Relaxed surfaces of Sr3Pd2 (R-3)

Miller indices refer to the conventional cell with roughly a = 9.5 Å, c = 18.2 Å. A slab's termination, or an adsorbate's site, needn't be the most stable one. Unless it was free, the lattice is the bulk crystal's, which may come from another functional.

A (10-11) slab with C added as an adsorbate (1 C, 12 Pd and 18 Sr atoms), relaxed in r2SCAN with the first 15 atoms held:
31
Lattice="8.0972 0 0 -2.5172 7.696 0 0 0 29.0635" pbc="T T F"
Sr 4.215 0.012 6.751
Pd 6.382 2.073 6.757
Sr 4.119 4.051 7.156
Sr -2.367 7.662 7.913
Sr 0.155 3.99 8.28
Pd 2.494 1.839 8.669
Pd 3.048 6.23 9.124
Sr 5.587 1.765 9.665
Pd 5.605 5.112 9.76
Pd 0.548 1.764 10.68
Sr 0.299 7.227 10.715
Sr 2.881 3.794 11.056
Sr 4.514 7.068 11.996
Sr 6.848 3.751 12.478
Pd 4.57 1.436 12.688
Pd 4.056 4.043 13.882
Sr 1.818 1.785 14.125
Sr 1.652 6.118 14.604
Sr 5.697 1.788 15.604
Sr 5.9 5.938 15.607
Pd -0.05 3.674 16.023
Pd 3.24 0.336 16.875
Sr 2.947 3.813 17.075
Pd 3.247 6.872 17.72
Pd 5.752 4.068 18.078
C 5.037 6.014 18.09
Sr 0.318 1.125 18.26
Sr 0.089 5.499 18.693
Sr 4.453 1.469 19.484
Pd 1.976 3.242 19.874
Sr 3.984 5.364 20.395

A (10-11) slab with C added as an adsorbate (1 C, 12 Pd and 18 Sr atoms), relaxed in r2SCAN with the first 15 atoms held:
31
Lattice="8.0972 0 0 -2.5172 7.696 0 0 0 29.0635" pbc="T T F"
Sr 4.215 0.012 6.751
Pd 6.382 2.073 6.757
Sr 4.119 4.051 7.156
Sr -2.367 7.662 7.913
Sr 0.155 3.99 8.28
Pd 2.494 1.839 8.669
Pd 3.048 6.23 9.124
Sr 5.587 1.765 9.665
Pd 5.605 5.112 9.76
Pd 0.548 1.764 10.68
Sr 0.299 7.227 10.715
Sr 2.881 3.794 11.056
Sr 4.514 7.068 11.996
Sr 6.848 3.751 12.478
Pd 4.57 1.436 12.688
Pd 4.089 4.046 13.825
Sr 1.769 1.689 14.053
Sr 1.584 6.096 14.533
Sr 5.764 1.64 15.518
Pd -0.048 3.686 15.794
Sr 5.852 5.969 15.903
Pd 2.993 0.256 16.774
Sr 3.041 3.707 16.761
Pd 2.986 6.937 17.449
Pd 6.145 3.616 17.857
Sr 0.455 1.57 18.388
Sr 0.445 5.319 18.749
C 2.355 3.406 19.146
Sr 4.305 1.507 19.387
Sr 4.197 5.268 19.795
Pd 1.963 3.188 20.958

A (10-11) slab with C added as an adsorbate (1 C, 12 Pd and 18 Sr atoms), relaxed in r2SCAN with the first 15 atoms held:
31
Lattice="8.0972 0 0 -2.5172 7.696 0 0 0 29.0635" pbc="T T F"
Sr 4.215 0.012 6.751
Pd 6.382 2.073 6.757
Sr 4.119 4.051 7.156
Sr -2.367 7.662 7.913
Sr 0.155 3.99 8.28
Pd 2.494 1.839 8.669
Pd 3.048 6.23 9.124
Sr 5.587 1.765 9.665
Pd 5.605 5.112 9.76
Pd 0.548 1.764 10.68
Sr 0.299 7.227 10.715
Sr 2.881 3.794 11.056
Sr 4.514 7.068 11.996
Sr 6.848 3.751 12.478
Pd 4.57 1.436 12.688
Pd 4.086 4.037 13.873
Sr 1.793 1.735 14.025
Sr 1.555 6.05 14.457
Sr 5.865 1.576 15.571
Pd 0.024 3.725 15.862
Sr 5.796 6.074 16.003
Pd 2.825 0.358 16.654
Sr 3.049 3.662 16.86
Pd 2.533 6.761 17.299
Pd 6.173 3.642 17.822
C 4.243 7.428 17.899
Sr 0.477 1.458 18.34
Sr 0.35 5.358 18.809
Sr 4.75 1.364 19.286
Sr 4.486 5.511 19.718
Pd 2.414 3.338 19.833

A (10-11) slab (12 Pd and 18 Sr atoms), relaxed in r2SCAN with the first 15 atoms held:
30
Lattice="8.0972 0 0 -2.5172 7.696 0 0 0 29.0635" pbc="T T F"
Sr 4.215 0.012 6.751
Pd 6.382 2.073 6.757
Sr 4.119 4.051 7.156
Sr -2.367 7.662 7.913
Sr 0.155 3.99 8.28
Pd 2.494 1.839 8.669
Pd 3.048 6.23 9.124
Sr 5.587 1.765 9.665
Pd 5.605 5.112 9.76
Pd 0.548 1.764 10.68
Sr 0.299 7.227 10.715
Sr 2.881 3.794 11.056
Sr 4.514 7.068 11.996
Sr 6.848 3.751 12.478
Pd 4.57 1.436 12.688
Pd 4.08 4.035 13.874
Sr 1.8 1.722 14.088
Sr 1.622 6.1 14.569
Sr 5.772 1.677 15.509
Sr 5.836 5.937 15.849
Pd 0.01 3.709 15.884
Pd 3.053 0.36 16.807
Sr 3.067 3.706 16.903
Pd 3.091 6.935 17.444
Pd 6.164 3.63 17.895
Sr 0.405 1.48 18.284
Sr 0.409 5.507 18.655
Sr 4.54 1.422 19.412
Pd 2.279 3.402 19.809
Sr 4.445 5.457 19.813

A (10-11) slab with O added as an adsorbate (1 O, 12 Pd and 18 Sr atoms), relaxed in r2SCAN with the first 15 atoms held:
31
Lattice="8.0972 0 0 -2.5172 7.696 0 0 0 29.0635" pbc="T T F"
Sr 4.215 0.012 6.751
Pd 6.382 2.073 6.757
Sr 4.119 4.051 7.156
Sr -2.367 7.662 7.913
Sr 0.155 3.99 8.28
Pd 2.494 1.839 8.669
Pd 3.048 6.23 9.124
Sr 5.587 1.765 9.665
Pd 5.605 5.112 9.76
Pd 0.548 1.764 10.68
Sr 0.299 7.227 10.715
Sr 2.881 3.794 11.056
Sr 4.514 7.068 11.996
Sr 6.848 3.751 12.478
Pd 4.57 1.436 12.688
Pd 4.075 4.026 13.871
Sr 1.785 1.709 14.039
Sr 1.596 6.056 14.518
Sr 5.748 1.619 15.477
Pd -0.024 3.661 15.798
Sr 5.871 5.993 16.154
Pd 3.092 0.463 16.63
Sr 2.99 3.658 16.873
Pd 2.849 6.822 17.345
Pd 6.217 3.358 17.83
Sr 0.509 1.264 18.361
O -1.786 6.631 18.592
Sr 0.271 5.496 18.666
Sr 4.535 1.391 19.373
Sr 4.593 5.516 19.635
Pd 2.311 3.348 19.791
